Relaxed crystal structures

UPd2Ge2 (I4/mmm), relaxed in PBE:
{"group": "I4/mmm", "cell": {"a": 4.175, "c": 10.58}, "sites": [["U", "2a", 0, 0, 0], ["Pd", "4d", 0, 0.5, 0.25], ["Ge", "4e", 0, 0, 0.3852]]}

UPt2Sn2 (P4/nmm), relaxed in r2SCAN:
{"group": "P4/nmm", "origin": 2, "cell": {"a": 4.624, "c": 10.413}, "sites": [["U", "2c", 0.25, 0.25, 0.7675], ["Pt", "2a", 0.75, 0.25, 0], ["Pt", "2c", 0.25, 0.25, 0.3752], ["Sn", "2b", 0.75, 0.25, 0.5], ["Sn", "2c", 0.25, 0.25, 0.1289]]}

PaPt2Sn2 (P21/m), relaxed in r2SCAN:
{"group": "P2_1/m", "cell": {"a": 4.774, "b": 4.487, "c": 10.277, "beta": 90.22}, "sites": [["Pa", "2e", 0.1989, 0.25, 0.2297], ["Pt", "2e", 0.238, 0.25, 0.6273], ["Pt", "2e", 0.8162, 0.25, 0.9921], ["Sn", "2e", 0.3221, 0.25, 0.8748], ["Sn", "2e", 0.7401, 0.25, 0.5106]]}

PaPt2Sn2 (P21/m), no spin, relaxed in r2SCAN:
{"group": "P2_1/m", "cell": {"a": 5.069, "b": 4.251, "c": 10.319, "beta": 87.99}, "sites": [["Pa", "2e", 0.1161, 0.25, 0.2303], ["Pt", "2e", 0.2178, 0.25, 0.6375], ["Pt", "2e", 0.8299, 0.25, 0.9709], ["Sn", "2e", 0.3548, 0.25, 0.8803], ["Sn", "2e", 0.728, 0.25, 0.5261]]}

NpPd2Ge2 (P21/m), relaxed in r2SCAN:
{"group": "P2_1/m", "cell": {"a": 4.339, "b": 4.333, "c": 10.026, "beta": 90.07}, "sites": [["Np", "2e", 0.2486, 0.25, 0.2462], ["Pd", "2e", 0.264, 0.25, 0.8739], ["Pd", "2e", 0.7493, 0.25, 0.5001], ["Ge", "2e", 0.2486, 0.25, 0.6303], ["Ge", "2e", 0.7619, 0.25, 0.9998]]}

LaPd2Ge2 (P4/nmm), no spin, relaxed in r2SCAN:
{"group": "P4/nmm", "origin": 2, "cell": {"a": 4.409, "c": 10.033}, "sites": [["La", "2c", 0.25, 0.25, 0.2548], ["Pd", "2a", 0.75, 0.25, 0], ["Pd", "2c", 0.25, 0.25, 0.6253], ["Ge", "2b", 0.75, 0.25, 0.5], ["Ge", "2c", 0.25, 0.25, 0.8738]]}

NpPd2Ge2 (P4/nmm), relaxed in PBEsol:
{"group": "P4/nmm", "origin": 2, "cell": {"a": 4.22, "c": 10.088}, "sites": [["Np", "2c", 0.25, 0.25, 0.2511], ["Pd", "2a", 0.75, 0.25, 0], ["Pd", "2c", 0.25, 0.25, 0.6276], ["Ge", "2b", 0.75, 0.25, 0.5], ["Ge", "2c", 0.25, 0.25, 0.8656]]}

NpPt2Ge2 (P21/c), relaxed in PBEsol:
{"group": "P2_1/c", "cell": {"a": 9.625, "b": 4.363, "c": 8.675, "beta": 91.01}, "sites": [["Np", "4e", 0.2455, 0.2451, 0.1315], ["Pt", "4e", 0.1247, 0.744, 0.3761], ["Pt", "4e", 0.5001, 0.1704, 0.3579], ["Ge", "4e", 0.0005, 0.2425, 0.376], ["Ge", "4e", 0.3754, 0.6787, 0.3956]]}
